Relaxed structures: P212121 ZnO2H2(101) on R-3c Al2O3(01-12)

1 cell of ZnO2H2(101) on 2 of Al2O3(01-12), with [010] along [01-1-1]; the film is strained by +1.1% and −2.0% in the plane and +0.6% along its normal. The learned potential PET-MAD placed the film on the substrate, for up to three pairs of terminations. DFT then relaxed up to 6 Å on each side of the interface, with the rest of the substrate held and the rest of the film rigid, and the same atoms of each slab alone.

The interface (40 Al, 40 H, 100 O and 20 Zn atoms), relaxed in r2SCAN+rVV10:
200
Lattice="0 5.1145 0 -9.4981 0 0 0 0 51.2" pbc="T T F"
O -6.357 1.017 6.542
O -1.608 1.017 6.542
O -5.515 3.575 6.544
O -0.766 3.575 6.544
Al -4.884 0.123 6.951
Al -0.135 0.123 6.951
Al -6.988 2.68 6.951
Al -2.239 2.68 6.951
O -8.568 1.597 7.457
O -3.819 1.597 7.457
O -8.053 4.154 7.457
O -3.304 4.154 7.457
Al -7.141 0.474 8.232
Al -2.392 0.474 8.232
Al -9.48 3.032 8.232
Al -4.731 3.032 8.232
O -6.388 2.291 8.681
O -1.639 2.291 8.681
O -5.484 4.849 8.682
O -0.735 4.849 8.682
O -7.86 0.562 9.958
O -3.111 0.562 9.958
O -8.762 3.118 9.958
O -4.013 3.118 9.958
Al -7.122 2.348 10.344
Al -2.373 2.348 10.344
Al -4.75 4.905 10.345
Al -0.001 4.905 10.345
O -5.669 1.233 11.052
O -0.92 1.233 11.052
O -6.203 3.791 11.052
O -1.454 3.791 11.052
Al -7.124 0.119 11.76
Al -2.375 0.119 11.76
Al -4.749 2.676 11.76
Al 0 2.676 11.76
O -7.851 1.909 12.115
O -3.102 1.909 12.115
O -8.771 4.466 12.115
O -4.022 4.466 12.115
O -6.396 0.206 13.46
O -1.647 0.206 13.46
O -5.476 2.763 13.46
O -0.727 2.763 13.46
Al -7.124 1.996 13.815
Al -2.375 1.996 13.815
Al -4.749 4.553 13.815
Al 0 4.553 13.815
O -8.578 0.881 14.523
O -3.829 0.881 14.523
O -8.044 3.438 14.523
O -3.295 3.438 14.523
Al -4.749 2.323 15.231
Al 0 2.323 15.231
Al -7.124 4.881 15.231
Al -2.375 4.881 15.231
O -6.396 1.556 15.587
O -1.647 1.556 15.587
O -5.476 4.114 15.587
O -0.727 4.114 15.587
O -8.771 2.411 16.932
O -4.022 2.411 16.932
O -7.851 4.968 16.932
O -3.102 4.968 16.932
Al -7.124 1.643 17.287
Al -2.375 1.643 17.287
Al -4.749 4.201 17.287
Al 0 4.201 17.287
O -5.667 0.529 17.99
O -0.923 0.529 17.996
O -6.203 3.084 17.994
O -1.46 3.086 17.993
Al -4.747 1.969 18.709
Al -0.004 1.97 18.699
Al -7.117 4.528 18.702
Al -2.384 4.529 18.707
O -8.774 3.766 19.049
O -7.855 1.202 19.064
O -3.111 1.195 19.085
O -4.02 3.757 19.084
O -5.459 2.036 20.402
O -0.753 2.067 20.392
O -6.382 4.606 20.389
O -1.67 4.61 20.4
Al -0.012 3.871 20.731
Al -7.115 1.298 20.767
Al -2.381 1.269 20.803
Al -4.747 3.817 20.8
O -8.059 2.745 21.44
O -8.593 0.172 21.471
O -3.296 2.701 21.548
O -3.823 0.144 21.59
Al -0.04 1.7 22.121
Al -7.086 4.213 22.149
Al -4.816 1.61 22.217
Al -2.367 4.189 22.216
O -6.431 0.82 22.523
O -5.535 3.344 22.526
O -0.739 3.39 22.522
O -1.534 0.763 22.578
H -7.707 1.207 23.466
O -8.645 1.457 23.783
Zn -0.131 4.731 23.816
H -8.149 3.004 23.85
O -7.741 3.898 23.893
O -4.249 1.677 24.031
H -3.576 2.4 24.032
O -2.846 3.9 24.048
Zn -5.9 2.979 24.497
H -2.088 3.573 24.545
Zn -3.752 0.172 25.116
H -6.039 0.065 25.615
O -5.396 4.432 25.678
Zn -8.598 1.435 25.832
O -6.69 1.641 25.77
O -0.297 5.005 25.77
H -9.475 4.219 26.279
H -1.758 0.244 26.431
O -2.692 0.395 26.733
H -6.441 1.831 26.704
O -9.197 2.769 27.113
H -5.238 4.207 27.249
H -0.637 2.66 27.418
H -2.515 1.874 27.591
O -2.141 2.579 28.175
O -5.003 4.117 28.217
Zn -3.074 4.282 28.223
O -6.47 1.956 28.452
H -5.78 2.667 28.485
Zn -8.189 2.824 28.817
Zn -6.039 0.27 29.269
H -8.411 0.081 29.715
O -7.732 4.484 29.695
O -2.564 0.034 29.904
Zn -1.631 1.727 29.875
O -9.197 1.603 29.967
H -2.26 4.454 30.539
H -4.061 0.332 30.61
O -4.999 0.416 30.919
H -8.978 1.733 30.927
O -2.036 2.951 31.353
H -7.543 4.263 31.36
H -2.966 2.792 31.662
H -4.842 1.89 31.762
O -7.322 4.142 32.321
O -4.462 2.577 32.365
Zn -5.376 4.289 32.389
O -8.777 1.948 32.585
H -8.084 2.66 32.577
Zn -0.987 2.824 32.993
Zn -8.334 0.27 33.446
H -1.209 0.081 33.891
O -0.53 4.484 33.872
O -4.86 0.034 34.081
O -1.995 1.603 34.143
Zn -3.926 1.727 34.052
H -4.556 4.454 34.715
H -6.357 0.332 34.786
O -7.295 0.416 35.095
H -1.776 1.733 35.104
O -4.332 2.951 35.529
H -0.341 4.263 35.537
H -5.262 2.792 35.839
H -7.138 1.89 35.938
O -6.758 2.577 36.541
O -0.119 4.142 36.498
Zn -7.672 4.289 36.565
O -1.575 1.948 36.762
H -0.882 2.66 36.753
Zn -3.283 2.824 37.169
Zn -1.132 0.27 37.622
O -2.825 4.484 38.048
H -3.505 0.081 38.067
O -7.143 0.021 38.252
O -4.305 1.616 38.331
Zn -6.263 1.743 38.257
H -6.816 4.444 38.875
H -8.688 0.303 39.003
O -0.127 0.427 39.279
H -4.101 1.799 39.274
H -2.606 4.2 39.652
O -6.661 2.93 39.756
H -7.611 2.836 40.049
H -9.449 1.986 40.171
O -2.452 4.115 40.634
O -9.079 2.668 40.77
Zn -0.483 4.385 40.837
O -3.969 1.985 41.029
H -3.237 2.647 40.988
Zn -3.682 0.176 41.438
Zn -5.729 2.819 41.468
O -5.172 4.497 42.251
H -5.851 0.064 42.455
O -0.195 0.175 42.486
O -6.718 1.626 42.637
Zn -8.759 1.827 42.578
H -9.392 4.573 43.128
H -6.567 1.932 43.538
O -8.924 3.221 43.843
H -9.487 3 44.588

The strained slab of P212121 ZnO2H2(101) alone (40 H, 40 O and 20 Zn atoms), relaxed in r2SCAN+rVV10:
100
Lattice="0 5.1145 0 -9.4981 0 0 0 0 35.84" pbc="T T F"
H -9.325 0.429 6.549
O -0.385 0.651 7.297
H -2.74 4.464 7.605
H -9.405 2.011 8.02
O -2.593 4.171 8.513
Zn -0.552 4.378 8.569
H -3.47 2.618 8.702
O -9.111 2.724 8.665
O -4.147 1.937 8.915
Zn -3.59 0.249 9.673
Zn -5.654 2.727 9.704
O -5.354 4.532 10.098
H -6.081 0.083 10.158
Zn -8.841 1.81 10.311
O -0.238 0.094 10.377
O -6.872 1.55 10.523
H -9.372 4.518 10.973
H -1.712 0.266 11.097
O -2.66 0.358 11.391
H -6.712 1.645 11.502
O -9.213 2.966 11.864
H -5.225 4.345 11.87
H -0.653 2.848 12.143
H -2.512 1.868 12.268
O -5.024 4.171 12.815
O -2.198 2.561 12.895
Zn -3.064 4.291 12.891
O -6.492 1.934 13.117
H -5.806 2.643 13.094
Zn -8.213 2.807 13.517
Zn -6.062 0.253 13.97
H -8.435 0.064 14.415
O -7.756 4.467 14.396
O -2.588 0.017 14.605
Zn -1.654 1.71 14.575
O -9.221 1.586 14.667
H -2.283 4.436 15.239
H -4.085 0.315 15.31
O -5.023 0.399 15.619
H -9.002 1.715 15.628
O -2.059 2.934 16.053
H -7.567 4.246 16.061
H -2.99 2.775 16.363
H -4.866 1.873 16.462
O -7.345 4.125 17.022
O -4.486 2.56 17.065
Zn -5.4 4.272 17.089
O -8.801 1.931 17.286
H -8.108 2.643 17.277
Zn -1.011 2.807 17.693
Zn -8.358 0.253 18.146
H -1.233 0.064 18.591
O -0.553 4.467 18.572
O -4.884 0.017 18.781
O -2.018 1.586 18.843
Zn -3.95 1.71 18.752
H -4.579 4.436 19.415
H -6.381 0.315 19.486
O -7.319 0.399 19.795
H -1.799 1.715 19.804
O -4.355 2.934 20.23
H -0.365 4.246 20.237
H -5.286 2.775 20.539
H -7.162 1.873 20.638
O -6.782 2.56 21.241
O -0.143 4.125 21.198
Zn -7.696 4.272 21.266
O -1.598 1.931 21.462
H -0.906 2.643 21.454
Zn -3.306 2.807 21.87
Zn -1.156 0.253 22.323
O -2.849 4.467 22.748
H -3.529 0.064 22.767
O -7.167 0.004 22.953
O -4.329 1.599 23.031
Zn -6.287 1.726 22.957
H -6.839 4.427 23.575
H -8.711 0.286 23.703
O -0.151 0.41 23.98
H -4.124 1.782 23.975
H -2.629 4.183 24.352
O -6.684 2.912 24.457
H -7.635 2.819 24.75
H -9.472 1.969 24.872
O -2.476 4.098 25.334
O -9.102 2.651 25.471
Zn -0.507 4.368 25.538
O -3.993 1.968 25.729
H -3.261 2.63 25.689
Zn -3.706 0.159 26.138
Zn -5.753 2.801 26.168
O -5.196 4.479 26.951
H -5.875 0.047 27.155
O -0.219 0.158 27.186
O -6.742 1.608 27.337
Zn -8.783 1.81 27.278
H -9.416 4.555 27.829
H -6.591 1.915 28.239
O -8.948 3.204 28.544
H -0.013 2.983 29.288
